Relaxed structures from a DFT study of a free-standing (101) film of 5 cation layers cut from tetragonal (P42/nmc) HfO2; indexed on a 3.6 × 3.6 × 5.2 Å cell, with 2 × (O replaced by NH) on each face per 45 Å² cell

They can include metastable forms, forms that only their symmetry keeps from distorting, and reference structures, such as a clean host or a free molecule. Many lattices were held, and may come from another functional. Learned potentials proposed many of the starting structures, and made any amorphous part.

A film (4 H, 20 Hf, 4 N and 36 O atoms), relaxed in r2SCAN+rVV10:
64
Lattice="7.1306 0 0 3.5653 6.2695 0 0 0 29.8" pbc="T T F"
H 3.548 0.183 7.022
H 7.114 0.183 7.022
N 3.549 0.264 8.041
N 7.114 0.264 8.04
O 5.332 3.646 8.4
O 8.897 3.646 8.401
Hf 1.767 1.401 9.109
Hf 5.332 1.401 9.108
Hf 3.55 4.57 9.055
Hf 7.115 4.57 9.054
O 3.55 2.279 9.733
O 7.115 2.278 9.733
O 5.331 5.793 9.936
O 8.897 5.793 9.936
O 3.549 4.416 11.106
O 7.115 4.416 11.105
O 1.768 1.624 11.369
O 5.332 1.623 11.37
Hf 3.55 2.52 11.949
Hf 7.115 2.52 11.949
Hf 5.333 5.638 12
Hf 8.898 5.638 12
O 3.55 0.233 12.586
O 7.116 0.233 12.585
O 5.332 3.747 12.83
O 8.896 3.747 12.831
O 3.55 2.343 14.03
O 7.114 2.343 14.031
O 5.332 5.867 14.309
O 8.898 5.868 14.308
Hf 3.55 0.472 14.896
Hf 7.115 0.472 14.896
Hf 5.332 3.58 14.905
Hf 8.898 3.58 14.905
O 3.549 4.454 15.493
O 7.115 4.454 15.492
O 1.767 1.71 15.769
O 5.331 1.709 15.771
O 3.548 0.306 16.97
O 7.116 0.306 16.97
O 5.332 3.82 17.214
O 8.897 3.819 17.216
Hf 3.549 4.684 17.8
Hf 7.115 4.684 17.8
Hf 1.767 1.532 17.851
Hf 5.332 1.532 17.852
O 3.55 2.43 18.431
O 7.114 2.429 18.431
O 5.331 5.906 18.695
O 8.897 5.906 18.694
O 3.549 4.529 19.864
O 7.117 4.529 19.864
O 1.767 1.774 20.066
O 5.332 1.773 20.068
Hf 3.549 2.652 20.692
Hf 7.114 2.652 20.692
Hf 5.331 5.753 20.746
Hf 8.896 5.752 20.745
O 3.549 0.407 21.4
O 7.115 0.407 21.4
N 5.332 3.788 21.758
N 8.898 3.788 21.759
H 5.333 3.869 22.777
H 8.898 3.869 22.778

A film (4 H, 20 Hf, 4 N and 36 O atoms), relaxed in r2SCAN+rVV10:
64
Lattice="7.1306 0 0 3.5653 6.2695 0 0 0 29.8" pbc="T T F"
H 3.604 0.316 7.012
H 8.977 3.706 7.159
N 3.579 0.36 8.032
N 8.976 3.651 8.181
O 7.134 0.292 8.308
O 5.304 3.673 8.404
Hf 3.594 4.65 9.035
Hf 1.801 1.45 9.117
Hf 7.112 4.606 9.105
Hf 5.341 1.43 9.152
O 7.151 2.431 9.688
O 3.561 2.269 9.836
O 5.476 5.811 9.942
O 8.8 5.785 9.946
O 3.571 4.478 11.073
O 7.13 4.429 11.201
O 1.742 1.63 11.375
O 5.401 1.63 11.354
Hf 7.138 2.538 11.965
Hf 3.569 2.553 11.972
Hf 5.36 5.662 12.006
Hf 8.915 5.654 12.013
O 7.133 0.221 12.641
O 3.575 0.309 12.566
O 5.28 3.754 12.838
O 8.989 3.755 12.839
O 7.136 2.379 14.024
O 3.569 2.352 14.082
O 5.377 5.876 14.312
O 8.895 5.874 14.318
Hf 3.57 0.486 14.912
Hf 7.136 0.485 14.9
Hf 5.347 3.594 14.917
Hf 8.924 3.594 14.921
O 7.134 4.45 15.524
O 3.571 4.494 15.49
O 1.752 1.718 15.78
O 5.387 1.718 15.779
O 3.569 0.326 16.975
O 7.137 0.312 16.991
O 5.341 3.828 17.225
O 8.93 3.829 17.223
Hf 3.57 4.699 17.815
Hf 7.135 4.692 17.807
Hf 1.783 1.542 17.863
Hf 5.356 1.543 17.862
O 7.135 2.451 18.433
O 3.569 2.432 18.451
O 5.365 5.915 18.705
O 8.906 5.916 18.704
O 3.569 4.543 19.874
O 7.138 4.538 19.877
O 1.78 1.783 20.078
O 5.359 1.782 20.078
Hf 3.569 2.657 20.697
Hf 7.135 2.668 20.707
Hf 5.351 5.764 20.757
Hf 8.918 5.763 20.756
O 3.569 0.422 21.407
O 7.135 0.412 21.416
N 5.352 3.799 21.769
N 8.92 3.798 21.77
H 5.342 3.878 22.787
H 8.931 3.878 22.788

A film (4 H, 20 Hf, 4 N and 36 O atoms), relaxed in r2SCAN+rVV10:
64
Lattice="7.1306 0 0 3.5653 6.2695 0 0 0 29.8" pbc="T T F"
H 3.575 0.331 6.999
H 8.969 3.694 7.151
N 3.563 0.371 8.02
N 8.967 3.652 8.174
O 7.127 0.299 8.305
O 5.288 3.685 8.385
Hf 3.582 4.653 9.023
Hf 5.326 1.43 9.137
Hf 1.787 1.459 9.113
Hf 7.1 4.611 9.095
O 7.127 2.445 9.671
O 3.558 2.273 9.833
O 5.468 5.809 9.934
O 8.778 5.793 9.93
O 3.54 4.488 11.06
O 7.134 4.435 11.199
O 1.721 1.641 11.348
O 5.396 1.616 11.351
Hf 7.121 2.542 11.951
Hf 3.561 2.555 11.965
Hf 5.349 5.66 11.992
Hf 8.905 5.659 12.005
O 3.549 0.324 12.548
O 7.137 0.219 12.646
O 8.987 3.742 12.835
O 5.256 3.76 12.811
O 7.081 2.389 14.007
O 3.599 2.353 14.085
O 5.377 5.84 14.318
O 8.875 5.888 14.279
Hf 3.555 0.482 14.901
Hf 7.131 0.482 14.885
Hf 5.34 3.592 14.913
Hf 8.916 3.592 14.904
O 7.155 4.446 15.534
O 3.534 4.509 15.473
O 1.725 1.717 15.721
O 5.394 1.686 15.789
O 3.483 0.335 16.963
O 7.205 0.31 16.994
O 5.323 3.848 17.161
O 8.936 3.751 17.247
Hf 1.776 1.518 17.837
Hf 5.354 1.532 17.848
Hf 3.56 4.689 17.805
Hf 7.133 4.675 17.804
O 7.079 2.461 18.423
O 3.618 2.429 18.479
O 8.881 5.906 18.603
O 5.373 5.853 18.738
O 7.26 4.522 19.88
O 3.445 4.564 19.865
O 1.76 1.795 19.97
O 5.38 1.626 20.126
Hf 3.556 2.629 20.658
Hf 7.148 2.618 20.702
Hf 8.89 5.731 20.703
Hf 5.369 5.688 20.776
O 3.514 0.408 21.401
O 5.337 3.771 21.497
N 7.193 0.412 21.641
N 8.929 3.7 21.781
H 7.197 0.347 22.662
H 8.971 3.741 22.801

A film (4 H, 20 Hf, 4 N and 36 O atoms), relaxed in r2SCAN+rVV10:
64
Lattice="7.1306 0 0 3.5653 6.2695 0 0 0 30.1" pbc="T T F"
H 7.74 5.88 7.023
H 0.143 0.213 7.065
N 7.485 6.098 7.989
N 7.127 0.316 8.069
O 5.126 3.471 8.378
O 8.91 3.488 8.729
Hf 5.234 1.196 9.016
Hf 6.865 4.395 9.11
Hf 3.517 4.608 9.159
Hf 1.519 1.446 9.311
O 5.313 5.701 9.846
O 6.864 2.322 9.887
O 3.508 1.658 9.967
O 9.366 5.926 10.25
O 3.992 4.007 11.062
O 7.152 4.571 11.112
O 1.483 1.454 11.417
Hf 5.227 5.537 11.977
O 5.314 1.59 12.063
Hf 3.33 2.337 12.058
Hf 7.023 2.675 12.148
Hf 8.691 5.751 12.243
O 8.901 3.726 12.731
O 3.266 0.305 12.803
O 3.527 5.918 12.925
O 5.808 3.989 13.209
O 7.608 2.01 14.01
O 3.582 2.577 14.087
O 8.629 5.759 14.389
Hf 8.818 3.55 14.925
Hf 6.904 0.361 15.034
O 5.327 5.889 15.035
Hf 3.467 0.702 15.12
Hf 5.128 3.782 15.187
O 5.369 1.762 15.678
O 3.285 4.599 15.748
O 7.108 3.949 15.871
O 2.257 2.017 16.186
O 4.07 0.063 16.977
O 7.123 0.586 17.079
O 5.069 3.767 17.333
Hf 5.279 1.596 17.838
O 8.909 3.927 18.01
Hf 6.916 4.675 17.962
Hf 3.508 4.966 18.126
Hf 1.569 1.782 18.217
O 5.401 6.026 18.599
O 6.841 2.652 18.715
O 3.592 2.029 18.835
O 5.818 0.068 19.177
O 4.097 4.373 19.994
O 7.149 4.89 20.007
N 1.515 1.735 20.332
Hf 3.34 2.586 20.851
Hf 7.16 3.065 20.904
Hf 5.285 5.956 20.892
O 5.403 2.041 21.074
Hf 8.894 6.076 21.119
O 9.019 3.985 21.631
O 3.472 0.612 21.708
O 0.013 0.01 21.885
N 6.057 4.363 22.407
H 5.369 3.863 22.963
H 6.585 4.917 23.077
